Relaxed structures from a DFT study of a regular Si-Si bond near the interface of SiO2 on Si0.5Ge0.5(001) strained to Si

They can include metastable forms and reference structures, such as a clean host or a free molecule. Learned potentials proposed many of the starting structures, and made any amorphous part.

A reaction's end (Ge44H8O69Si89), relaxed in HSE06:
210
Lattice="10.8886 0 0 0 10.8886 0 0.5626 0.159 30.5215" pbc="T T T"
O 2.888 8.169 0.143
O 8.391 2.686 0.266
Si 4.423 4.158 0.629
Si 1.716 7.094 0.585
Si 3.957 9.329 0.631
Si 1.341 1.242 0.698
Si 7.304 1.552 0.763
Si 7.529 7.362 0.773
Si 9.169 9.112 0.754
Si 9.455 3.801 0.852
Si 2.83 5.414 1.863
Ge 5.647 8.247 1.943
Ge 5.742 2.809 2.048
Si 8.33 5.512 2.011
Ge 0.166 8.241 1.965
Si 2.829 10.886 2
Si 8.306 10.835 2.111
Ge 0.137 2.653 2.161
Ge 4.227 6.787 3.299
Ge 4.235 1.404 3.353
Si 1.561 4.105 3.385
Ge 9.736 6.811 3.43
Si 1.516 9.568 3.425
Ge 9.645 1.292 3.543
Si 7.037 4.177 3.472
Si 6.906 9.574 3.479
Si 2.905 8.201 4.734
Si 2.914 2.792 4.778
Si 8.35 2.792 4.842
Ge 0.203 5.419 4.844
Ge 5.578 5.462 4.82
Si 8.335 8.221 4.787
Ge 5.558 0.035 4.861
Ge 0.174 10.841 4.905
Ge 1.574 1.41 6.208
Ge 6.993 1.423 6.233
Si 4.217 4.116 6.221
Si 9.689 4.095 6.245
Ge 1.598 6.846 6.203
Ge 6.998 6.85 6.207
Si 4.183 9.537 6.208
Si 9.645 9.528 6.248
Ge 0.188 2.773 7.647
Ge 5.618 2.814 7.632
Si 8.328 5.441 7.602
Si 2.902 5.457 7.626
Ge 0.186 8.224 7.612
Ge 5.608 8.243 7.619
Si 2.869 10.886 7.607
Si 8.331 10.902 7.622
Ge 4.209 1.402 8.98
Si 1.573 4.123 9.025
Si 7.012 4.132 9.043
Ge 4.234 6.842 9.049
Ge 9.667 6.838 8.984
Si 1.552 9.565 9.036
Si 6.997 9.581 9.019
Ge 9.664 1.39 9.054
Si 2.922 2.796 10.41
Ge 11.062 5.469 10.381
Si 8.324 8.209 10.385
Si 2.9 8.251 10.445
Ge 5.606 10.937 10.382
Si 8.334 2.801 10.457
Ge 5.635 5.455 10.461
Ge 11.057 10.878 10.457
Ge 1.606 1.405 11.809
Ge 6.935 1.43 11.845
Si 9.675 4.196 11.803
Ge 1.567 6.815 11.82
Si 9.63 9.517 11.8
Si 4.268 9.614 11.806
Si 4.246 4.111 11.852
Ge 7.027 6.854 11.87
Ge 11.128 2.896 13.11
Si 8.252 10.846 13.148
Si 2.948 5.468 13.239
Ge 10.998 8.154 13.194
Ge 5.639 8.297 13.224
Si 2.982 10.949 13.229
Ge 5.592 2.829 13.346
Si 8.36 5.47 13.299
Ge 9.608 1.496 14.284
Si 1.6 9.507 14.418
Si 1.617 4.124 14.613
Ge 4.265 6.918 14.64
Si 7.013 4.181 14.745
Si 7.006 9.561 14.706
Ge 4.224 1.423 14.809
Ge 9.668 6.837 14.775
Si 10.957 10.875 15.387
H 9.856 9.925 15.724
Si 8.367 2.657 15.934
Si 2.767 8.219 15.99
Ge 11.121 5.38 16.057
Ge 5.761 5.706 16.134
Si 2.986 2.983 16.184
Si 8.304 8.236 16.189
Ge 5.642 10.87 16.166
O 0.787 0.71 16.642
Si 10.058 3.601 17.205
Si 7.341 1.122 17.408
Si 4.136 4.62 17.37
Si 1.727 6.623 17.403
Si 4.018 9.59 17.38
O 2.224 2.495 17.589
Si 0.703 1.926 17.694
H 10.78 9.879 17.656
Ge 6.959 7.091 17.808
Si 9.357 9.559 17.78
O 2.969 5.666 17.922
O 8.45 10.924 17.963
H 3.145 10.567 18.088
H 9.594 4.001 18.541
O 4.936 3.962 18.631
O 0.889 7.283 18.649
O 6.743 1.989 18.652
Si 5.354 8.486 18.917
O 11.21 1.268 19.111
O 9.435 8.653 19.156
Si 6.233 3.345 19.369
O 7.475 4.382 19.462
O 9.622 6.118 19.634
Si 10.49 7.493 19.616
Si 7.997 5.902 19.705
O 5.937 9.772 19.775
O 4.726 7.47 20.05
Si 10.904 1.156 20.679
O 5.76 3.013 20.857
O 9.31 1.055 21.008
O 11.057 7.977 21.054
O 0.678 10.65 21.202
O 4.644 0.694 21.343
O 0.614 2.48 21.348
O 7.688 6.28 21.262
Si 5.633 10.314 21.276
O 3.207 2.85 21.582
Si 4.53 7.591 21.657
Si 4.68 2.252 21.771
Si 10.942 9.341 21.927
O 7.036 10.769 21.908
O 1.561 4.866 21.975
O 3.007 7.174 21.989
O 4.898 9.113 22.081
Si 8.592 0.15 22.154
Si 1.753 3.251 22.174
O 9.371 9.624 22.213
O 5.486 6.608 22.498
Si 6.985 6.061 22.704
Si 2.306 6.002 22.852
O 6.974 4.499 23.143
O 5.218 2.465 23.283
O 0.825 9.128 23.323
O 8.748 0.913 23.561
O 3.467 5.201 23.642
O 1.547 2.77 23.695
O 7.676 6.913 23.895
O 1.336 6.643 23.964
Si 6.204 3.446 24.11
H 1.997 3.223 24.412
Si 0.661 8.014 24.479
O 10.003 7.714 24.723
Si 8.122 1.186 25.012
O 7.223 2.526 24.953
O 5.339 4.306 25.174
Si 3.939 5.094 25.169
Si 8.579 7.188 25.208
O 7.228 10.786 25.454
O 4.096 6.554 25.822
O 1.319 8.542 25.837
O 2.761 4.213 25.854
O 9.36 1.447 26.016
O 8.748 5.794 26.026
O 7.968 8.339 26.18
O 5.461 8.827 26.222
H 2.805 10.543 26.293
Si 6.909 9.537 26.439
O 0.801 2.676 26.705
Si 4.573 7.651 26.913
Si 2.144 9.398 26.93
Si 10.188 2.227 27.152
Si 2.074 3.555 27.155
O 9.394 3.604 27.5
Si 9.014 5.184 27.5
O 3.271 8.38 27.54
O 3.183 2.618 27.855
O 5.355 4.159 27.93
O 6.943 10.159 27.942
O 5.444 6.836 28.019
O 1.675 4.757 28.142
O 1.132 9.953 28.066
O 10.243 6.029 28.168
O 5.441 1.465 28.263
O 7.656 5.374 28.349
O 10.367 1.166 28.368
Si 4.631 2.834 28.531
Si 6.071 5.46 28.602
Si 6.202 0.238 29.006
Si 0.619 5.547 29.065
Si 11.051 10.759 29.075
O 9.95 9.74 29.695
O 1.438 6.741 29.783
O 5.13 10.237 29.831
H 7.8 7.28 29.866
O 7.288 0.92 29.98
O 4.468 3.15 30.111
O 10.914 4.516 30.14
H 2.499 2.283 30.222
O 5.793 5.4 30.203
O 0.977 0.345 30.382
